Relaxed crystal structures

Ir4Al5 (I4/mmm), relaxed in r2SCAN:
{"group": "I4/mmm", "cell": {"a": 3.084, "c": 25.872}, "sites": [["Al", "2a", 0, 0, 0], ["Al", "4e", 0, 0, 0.1113], ["Al", "4e", 0, 0, 0.2199], ["Ir", "4e", 0, 0, 0.4435], ["Ir", "4e", 0, 0, 0.3289]]}

ReIr3Al5 (Cmmm), relaxed in r2SCAN:
{"group": "Cmmm", "cell": {"a": 26.282, "b": 4.322, "c": 4.321}, "sites": [["Al", "2b", 0.5, 0, 0], ["Al", "2d", 0, 0, 0.5], ["Ir", "4g", 0.0562, 0, 0], ["Ir", "4h", 0.4439, 0, 0.5], ["Al", "4g", 0.3857, 0, 0], ["Al", "4h", 0.1137, 0, 0.5], ["Re", "4g", 0.1708, 0, 0], ["Ir", "4h", 0.3295, 0, 0.5], ["Al", "4g", 0.2785, 0, 0], ["Al", "4h", 0.2191, 0, 0.5]]}

OsIr3Al5 (Cmmm), relaxed in r2SCAN:
{"group": "Cmmm", "cell": {"a": 26.256, "b": 4.305, "c": 4.307}, "sites": [["Al", "2b", 0.5, 0, 0], ["Al", "2d", 0, 0, 0.5], ["Ir", "4g", 0.0563, 0, 0], ["Ir", "4h", 0.4438, 0, 0.5], ["Al", "4g", 0.388, 0, 0], ["Al", "4h", 0.1117, 0, 0.5], ["Os", "4g", 0.1708, 0, 0], ["Ir", "4h", 0.3297, 0, 0.5], ["Al", "4g", 0.2795, 0, 0], ["Al", "4h", 0.2193, 0, 0.5]]}

Ta2Ir3Zn2 (I4/mmm), relaxed in r2SCAN:
{"group": "I4/mmm", "cell": {"a": 2.921, "c": 24.484}, "sites": [["Ir", "2a", 0, 0, 0], ["Ta", "4e", 0, 0, 0.4225], ["Ir", "4e", 0, 0, 0.1504], ["Zn", "4e", 0, 0, 0.2829]]}

Os2Ir5Al8 (Cmmm), relaxed in r2SCAN:
{"group": "Cmmm", "cell": {"a": 44.222, "b": 4.272, "c": 4.272}, "sites": [["Ir", "2a", 0, 0, 0], ["Ir", "2c", 0.5, 0, 0.5], ["Ir", "4g", 0.0673, 0, 0], ["Os", "4h", 0.4326, 0, 0.5], ["Ir", "4g", 0.1347, 0, 0], ["Ir", "4h", 0.3653, 0, 0.5], ["Os", "4g", 0.2028, 0, 0], ["Ir", "4h", 0.2975, 0, 0.5], ["Al", "4h", 0.0341, 0, 0.5], ["Al", "4h", 0.0996, 0, 0.5], ["Al", "4h", 0.1672, 0, 0.5], ["Al", "4h", 0.2316, 0, 0.5], ["Al", "4g", 0.4659, 0, 0], ["Al", "4g", 0.4004, 0, 0], ["Al", "4g", 0.3327, 0, 0], ["Al", "4g", 0.2677, 0, 0]]}

Re3Ir11Al16 (Cmmm), relaxed in r2SCAN:
{"group": "Cmmm", "cell": {"a": 44.45, "b": 4.28, "c": 4.279}, "sites": [["Re", "2a", 0, 0, 0], ["Ir", "2c", 0.5, 0, 0.5], ["Ir", "4g", 0.0676, 0, 0], ["Ir", "4h", 0.4324, 0, 0.5], ["Ir", "4g", 0.1345, 0, 0], ["Ir", "4h", 0.3657, 0, 0.5], ["Re", "4g", 0.2026, 0, 0], ["Ir", "4h", 0.2978, 0, 0.5], ["Al", "4h", 0.0329, 0, 0.5], ["Al", "4h", 0.1008, 0, 0.5], ["Al", "4h", 0.1685, 0, 0.5], ["Al", "4h", 0.2315, 0, 0.5], ["Al", "4g", 0.4672, 0, 0], ["Al", "4g", 0.3992, 0, 0], ["Al", "4g", 0.3312, 0, 0], ["Al", "4g", 0.2671, 0, 0]]}

Os3Ir7Al11 (Cmmm), relaxed in r2SCAN:
{"group": "Cmmm", "cell": {"a": 62.125, "b": 4.259, "c": 4.26}, "sites": [["Al", "2b", 0.5, 0, 0], ["Al", "2d", 0, 0, 0.5], ["Ir", "4g", 0.0238, 0, 0], ["Ir", "4h", 0.4762, 0, 0.5], ["Os", "4g", 0.0718, 0, 0], ["Ir", "4h", 0.4282, 0, 0.5], ["Ir", "4g", 0.1198, 0, 0], ["Ir", "4h", 0.3803, 0, 0.5], ["Ir", "4g", 0.1676, 0, 0], ["Ir", "4h", 0.3324, 0, 0.5], ["Os", "4g", 0.2163, 0, 0], ["Os", "4h", 0.2837, 0, 0.5], ["Al", "4h", 0.0485, 0, 0.5], ["Al", "4g", 0.4515, 0, 0], ["Al", "4h", 0.0953, 0, 0.5], ["Al", "4g", 0.4047, 0, 0], ["Al", "4h", 0.1438, 0, 0.5], ["Al", "4g", 0.3562, 0, 0], ["Al", "4h", 0.1925, 0, 0.5], ["Al", "4g", 0.3075, 0, 0], ["Al", "4h", 0.2374, 0, 0.5], ["Al", "4g", 0.2626, 0, 0]]}

WIr3Al3Si2 (Cmmm), relaxed in r2SCAN:
{"group": "Cmmm", "cell": {"a": 25.768, "b": 4.338, "c": 4.352}, "sites": [["Al", "2b", 0.5, 0, 0], ["Al", "2d", 0, 0, 0.5], ["Ir", "4g", 0.0572, 0, 0], ["Ir", "4h", 0.4432, 0, 0.5], ["Al", "4g", 0.3869, 0, 0], ["Al", "4h", 0.1127, 0, 0.5], ["W", "4g", 0.1768, 0, 0], ["Ir", "4h", 0.3242, 0, 0.5], ["Si", "4g", 0.2761, 0, 0], ["Si", "4h", 0.2206, 0, 0.5]]}

Os3Ir7Al11 (R3m), relaxed in r2SCAN:
{"group": "R3m", "cell": {"a": 4.224, "c": 56.514}, "sites": [["Ir", "3a", 0, 0, 0.0909], ["Ir", "3a", 0, 0, 0.1829], ["Os", "3a", 0, 0, 0.2742], ["Ir", "3a", 0, 0, 0.3642], ["Ir", "3a", 0, 0, 0.4546], ["Ir", "3a", 0, 0, 0.5462], ["Ir", "3a", 0, 0, 0.6368], ["Os", "3a", 0, 0, 0.7267], ["Os", "3a", 0, 0, 0.8186], ["Ir", "3a", 0, 0, 0.9098], ["Al", "3a", 0, 0, 0.0439], ["Al", "3a", 0, 0, 0.1368], ["Al", "3a", 0, 0, 0.2287], ["Al", "3a", 0, 0, 0.3202], ["Al", "3a", 0, 0, 0.4093], ["Al", "3a", 0, 0, 0.5002], ["Al", "3a", 0, 0, 0.5918], ["Al", "3a", 0, 0, 0.6808], ["Al", "3a", 0, 0, 0.7726], ["Al", "3a", 0, 0, 0.864], ["Al", "3a", 0, 0, 0.9571]]}
